Relaxed surfaces of Tb2Ni2Cd (Cmmm)

Miller indices refer to the conventional cell with roughly a = 3.9 Å, b = 14.2 Å, c = 3.6 Å. A slab's termination, or an adsorbate's site, needn't be the most stable one. Unless it was free, the lattice is the bulk crystal's, which may come from another functional.

A (010) slab (2 Cd, 4 Ni and 4 Tb atoms), relaxed in RPBE with the first 6 atoms held:
10
Lattice="3.7319 0 0 0 3.9934 0 0 0 27.8093" pbc="T T F"
Cd 1.866 1.997 6.499
Tb 0 0 8.507
Ni 1.866 1.997 9.333
Ni 1.866 0 10.762
Tb 0 1.997 11.652
Cd 1.866 0 13.657
Tb 0 1.997 15.663
Ni 1.866 0 16.603
Ni 1.866 1.997 17.986
Tb 0 0 18.81

A (010) slab with H added as an adsorbate (4 Cd, 1 H, 8 Ni and 8 Tb atoms), relaxed in RPBE with the first 12 atoms held:
21
Lattice="3.7319 3.9934 0 -3.7319 3.9934 0 0 0 27.8093" pbc="T T F"
Cd -1.866 1.997 6.499
Cd 1.866 1.997 6.499
Tb 0 0 8.507
Tb 0 3.993 8.507
Ni -1.866 1.997 9.333
Ni 1.866 1.997 9.333
Ni -1.866 3.993 10.762
Ni 1.866 3.993 10.762
Tb 0 1.997 11.652
Tb 0 5.99 11.652
Cd -1.866 3.993 13.657
Cd 1.866 3.993 13.657
Tb -0.009 1.994 15.67
Tb 0.009 5.988 15.67
Ni -1.866 3.97 16.584
Ni 1.866 4.064 16.639
Ni 1.866 2.014 17.947
Ni 1.866 5.979 18.189
Tb -3.699 3.992 18.797
Tb -0.032 3.992 18.797
H -1.866 2.489 19.713

A (010) slab with H added as an adsorbate (4 Cd, 1 H, 8 Ni and 8 Tb atoms), relaxed in RPBE with the first 12 atoms held:
21
Lattice="3.7319 3.9934 0 -3.7319 3.9934 0 0 0 27.8093" pbc="T T F"
Cd -1.866 1.997 6.499
Cd 1.866 1.997 6.499
Tb 0 0 8.507
Tb 0 3.993 8.507
Ni -1.866 1.997 9.333
Ni 1.866 1.997 9.333
Ni -1.866 3.993 10.762
Ni 1.866 3.993 10.762
Tb 0 1.997 11.652
Tb 0 5.99 11.652
Cd -1.866 3.993 13.657
Cd 1.866 3.993 13.657
Tb -0.004 1.997 15.66
Tb 0.013 5.99 15.667
Ni -1.864 3.952 16.612
Ni 1.868 4.034 16.612
Ni -1.831 5.99 17.956
Ni -1.864 1.997 18.18
Tb 0.006 0.03 18.802
Tb 0.006 3.963 18.802
H -1.507 1.997 19.735

A (010) slab with CH3 added as an adsorbate (1 C, 4 Cd, 3 H, 8 Ni and 8 Tb atoms), relaxed in RPBE with the first 12 atoms held:
24
Lattice="3.7319 3.9934 0 -3.7319 3.9934 0 0 0 27.8093" pbc="T T F"
Cd -1.866 1.997 6.499
Cd 1.866 1.997 6.499
Tb 0 0 8.507
Tb 0 3.993 8.507
Ni -1.866 1.997 9.333
Ni 1.866 1.997 9.333
Ni -1.866 3.993 10.762
Ni 1.866 3.993 10.762
Tb 0 1.997 11.652
Tb 0 5.99 11.652
Cd -1.866 3.993 13.657
Cd 1.866 3.993 13.657
Tb 0.001 2.003 15.667
Tb -0.001 5.996 15.667
Ni -1.866 4.006 16.542
Ni 1.866 4.001 16.588
Ni -1.866 2.076 17.89
Ni -1.866 5.933 17.903
Tb 0.164 4.013 18.892
Tb 3.568 4.013 18.892
C 1.866 4.097 20.93
H 1.006 4.656 21.365
H 2.726 4.656 21.365
H 1.866 3.122 21.456

A (010) slab with CH3 added as an adsorbate (1 C, 4 Cd, 3 H, 8 Ni and 8 Tb atoms), relaxed in RPBE with the first 12 atoms held:
24
Lattice="3.7319 3.9934 0 -3.7319 3.9934 0 0 0 27.8093" pbc="T T F"
Cd -1.866 1.997 6.499
Cd 1.866 1.997 6.499
Tb 0 0 8.507
Tb 0 3.993 8.507
Ni -1.866 1.997 9.333
Ni 1.866 1.997 9.333
Ni -1.866 3.993 10.762
Ni 1.866 3.993 10.762
Tb 0 1.997 11.652
Tb 0 5.99 11.652
Cd -1.866 3.993 13.657
Cd 1.866 3.993 13.657
Tb -0.004 1.997 15.667
Tb 0.004 5.99 15.667
Ni 1.866 3.874 16.631
Ni -1.866 4.067 16.595
Ni 1.866 5.982 17.915
Ni 1.866 2.009 18.32
Tb -3.703 4.019 18.749
Tb -0.029 4.019 18.749
C -1.866 5.452 20.363
H -1.866 4.352 20.633
H 0.997 1.844 20.934
H -0.997 5.837 20.934
